Relaxed structures: Pm-3m CsPbBr3(100) on C2/m Ga2O3(100)

1 cell of CsPbBr3(100) on 2 of Ga2O3(100), with [001] along [001]; the film is strained by +3.4% and −1.2% in the plane and −0.1% along its normal. The learned potential PET-MAD placed the film on the substrate, for up to three pairs of terminations. DFT then relaxed up to 6 Å on each side of the interface, with the rest of the substrate held and the rest of the film rigid, and the same atoms of each slab alone.

The interface (12 Br, 4 Cs, 32 Ga, 48 O and 4 Pb atoms), relaxed in r2SCAN+rVV10:
100
Lattice="0 5.807 0 -6.0793 0 0 0 0 60.48" pbc="T T F"
O -4.562 1.219 7.847
O -1.522 1.219 7.847
O -4.56 4.522 7.865
O -1.52 4.522 7.865
Ga -3.042 5.777 8.124
Ga -0.002 5.777 8.124
Ga -4.56 2.866 8.725
Ga -1.52 2.866 8.725
O -3.04 2.854 9.786
O 0 2.854 9.786
O -3.04 5.8 10.014
O 0 5.8 10.014
Ga -4.559 5.769 11.029
Ga -1.52 5.769 11.029
Ga -3.042 2.958 11.735
Ga -0.002 2.958 11.735
O -4.561 1.573 11.94
O -1.521 1.573 11.94
O -4.561 4.153 11.87
O -1.522 4.153 11.87
O -3.04 0.141 13.847
O 0 0.141 13.847
O -3.04 2.749 13.759
O 0 2.749 13.759
Ga -4.559 1.353 13.927
Ga -1.52 1.353 13.927
Ga -3.04 4.341 14.734
Ga 0 4.341 14.734
O -4.559 4.299 15.773
O -1.52 4.299 15.773
O -4.559 1.485 15.857
O -1.52 1.485 15.857
Ga -3.04 1.442 16.896
Ga 0 1.442 16.896
Ga -4.559 4.431 17.703
Ga -1.52 4.431 17.703
O -3.04 5.643 17.783
O 0 5.643 17.783
O -3.04 3.035 17.871
O 0 3.035 17.871
O -4.559 4.206 19.7
O -1.52 4.206 19.7
O -4.559 1.599 19.788
O -1.52 1.599 19.788
Ga -3.04 2.811 19.868
Ga 0 2.811 19.868
Ga -4.559 5.799 20.676
Ga -1.52 5.799 20.676
O -3.04 5.756 21.714
O 0 5.756 21.714
O -3.04 2.943 21.798
O 0 2.943 21.798
Ga -4.559 2.9 22.837
Ga -1.52 2.9 22.837
Ga -3.04 0.081 23.645
Ga 0 0.081 23.645
O -4.559 1.293 23.725
O -1.52 1.293 23.725
O -4.559 4.492 23.813
O -1.52 4.492 23.813
O -6.076 5.665 25.635
O -3.043 5.667 25.636
O -6.076 3.074 25.71
O -3.043 3.067 25.708
Ga -4.557 4.275 25.816
Ga -1.523 4.268 25.807
Ga -6.066 1.462 26.573
Ga -3.052 1.461 26.586
O -4.564 1.435 27.62
O -1.514 1.434 27.579
O -1.529 4.384 27.737
O -4.554 4.382 27.757
Ga -3.031 4.369 28.811
Ga -0.013 4.368 28.767
Ga -1.526 1.458 29.472
Ga -4.551 1.461 29.561
O -3.03 0.192 29.701
O -0.008 0.175 29.721
O -3.029 2.729 29.679
O -0.01 2.743 29.697
Pb -4.999 4.386 32.037
Br -4.583 1.477 32.387
Br -1.662 4.375 32.614
Br -4.662 4.386 34.888
Cs -1.703 1.477 35.034
Br -4.751 1.484 37.837
Pb -4.751 4.388 37.837
Br -1.711 4.388 37.837
Cs -1.711 1.484 40.776
Br -4.751 4.388 40.776
Br -4.751 1.484 43.714
Pb -4.751 4.388 43.714
Br -1.711 4.388 43.714
Cs -1.711 1.484 46.652
Br -4.751 4.388 46.652
Br -4.778 1.48 49.533
Br -1.719 4.381 49.54
Pb -4.76 4.386 49.721
Cs -1.715 1.482 51.944
Br -4.774 4.377 52.607

The strained slab of Pm-3m CsPbBr3(100) alone (12 Br, 4 Cs and 4 Pb atoms), relaxed in r2SCAN+rVV10:
20
Lattice="0 5.807 0 -6.0793 0 0 0 0 33.6" pbc="T T F"
Pb -4.852 4.405 6.548
Br -4.746 1.501 6.903
Br -1.631 4.404 6.87
Cs -1.718 1.499 9.333
Br -4.633 4.404 9.346
Br -4.754 1.504 12.32
Pb -4.754 4.407 12.32
Br -1.715 4.407 12.32
Cs -1.715 1.504 15.258
Br -4.754 4.407 15.258
Br -4.754 1.504 18.196
Pb -4.754 4.407 18.196
Br -1.715 4.407 18.196
Cs -1.715 1.504 21.134
Br -4.754 4.407 21.134
Br -4.781 1.5 24.015
Br -1.722 4.4 24.023
Pb -4.763 4.405 24.203
Cs -1.718 1.501 26.427
Br -4.777 4.396 27.089

The interface (12 Br, 4 Cs, 32 Ga, 48 O and 4 Pb atoms), relaxed in r2SCAN+rVV10:
100
Lattice="0 5.807 0 -6.0793 0 0 0 0 60.48" pbc="T T F"
O -4.562 1.219 7.727
O -1.522 1.219 7.727
O -4.56 4.522 7.745
O -1.52 4.522 7.745
Ga -3.042 5.777 8.004
Ga -0.002 5.777 8.004
Ga -4.56 2.866 8.605
Ga -1.52 2.866 8.605
O -3.04 2.854 9.667
O 0 2.854 9.667
O -3.04 5.8 9.895
O 0 5.8 9.895
Ga -4.559 5.769 10.909
Ga -1.52 5.769 10.909
Ga -3.042 2.958 11.615
Ga -0.002 2.958 11.615
O -4.561 1.573 11.82
O -1.521 1.573 11.82
O -4.561 4.153 11.75
O -1.522 4.153 11.75
O -3.04 2.749 13.639
O 0 2.749 13.639
O -3.04 0.141 13.727
O 0 0.141 13.727
Ga -4.559 1.353 13.807
Ga -1.52 1.353 13.807
Ga -3.04 4.341 14.614
Ga 0 4.341 14.614
O -4.559 1.485 15.737
O -1.52 1.485 15.737
O -4.559 4.299 15.653
O -1.52 4.299 15.653
Ga -3.04 1.442 16.776
Ga 0 1.442 16.776
Ga -4.559 4.431 17.584
Ga -1.52 4.431 17.584
O -3.04 5.643 17.663
O 0 5.643 17.663
O -3.04 3.035 17.752
O 0 3.035 17.752
O -4.559 4.206 19.58
O -1.52 4.206 19.58
O -4.559 1.599 19.668
O -1.52 1.599 19.668
Ga -3.04 2.811 19.748
Ga 0 2.811 19.748
Ga -4.559 5.799 20.556
Ga -1.52 5.799 20.556
O -3.04 5.756 21.595
O 0 5.756 21.595
O -3.04 2.943 21.678
O 0 2.943 21.678
Ga -4.559 2.9 22.717
Ga -1.52 2.9 22.717
Ga -3.04 0.081 23.525
Ga 0 0.081 23.525
O -4.559 1.293 23.605
O -1.52 1.293 23.605
O -4.559 4.492 23.693
O -1.52 4.492 23.693
O -3.031 5.663 25.516
O -0.01 5.663 25.516
O -3.031 3.068 25.59
O -0.009 3.069 25.59
Ga -4.56 4.264 25.69
Ga -1.52 4.275 25.693
Ga -3.014 1.459 26.456
Ga -0.027 1.459 26.456
O -4.56 1.429 27.428
O -1.52 1.432 27.527
O -4.559 4.382 27.617
O -1.521 4.381 27.639
Ga -6.075 4.367 28.669
Ga -3.045 4.367 28.673
Ga -4.559 1.456 29.299
Ga -1.521 1.456 29.488
O -6.039 0.175 29.604
O -3.08 0.176 29.604
O -6.04 2.739 29.579
O -3.08 2.738 29.579
Br -1.511 1.494 32.156
Cs -4.629 4.409 32.383
Br -4.588 1.512 35.134
Pb -1.551 1.508 35.089
Br -1.543 4.412 35.163
Br -1.55 1.515 38.029
Cs -4.589 4.418 38.029
Br -4.589 1.515 40.967
Pb -1.55 1.515 40.967
Br -1.55 4.418 40.967
Br -1.55 1.515 43.906
Cs -4.589 4.418 43.906
Br -4.589 1.515 46.844
Pb -1.55 1.515 46.844
Br -1.55 4.418 46.844
Br -1.559 1.511 49.834
Cs -4.591 4.415 49.832
Br -4.603 1.511 52.334
Br -1.561 4.417 52.262
Pb -1.571 1.515 52.651

The strained slab of Pm-3m CsPbBr3(100) alone (12 Br, 4 Cs and 4 Pb atoms), relaxed in r2SCAN+rVV10:
20
Lattice="0 5.807 0 -6.0793 0 0 0 0 33.6" pbc="T T F"
Br -1.321 1.533 6.541
Cs -4.88 4.422 7.225
Pb -1.601 1.526 9.431
Br -1.795 4.429 9.541
Br -4.667 1.518 9.614
Br -1.553 1.546 12.467
Cs -4.592 4.45 12.467
Br -4.592 1.546 15.405
Pb -1.553 1.546 15.405
Br -1.553 4.45 15.405
Br -1.553 1.546 18.343
Cs -4.592 4.45 18.343
Br -4.592 1.546 21.282
Pb -1.553 1.546 21.282
Br -1.553 4.45 21.282
Br -1.562 1.542 24.272
Cs -4.594 4.447 24.27
Br -1.564 4.449 26.7
Br -4.606 1.542 26.771
Pb -1.574 1.546 27.089
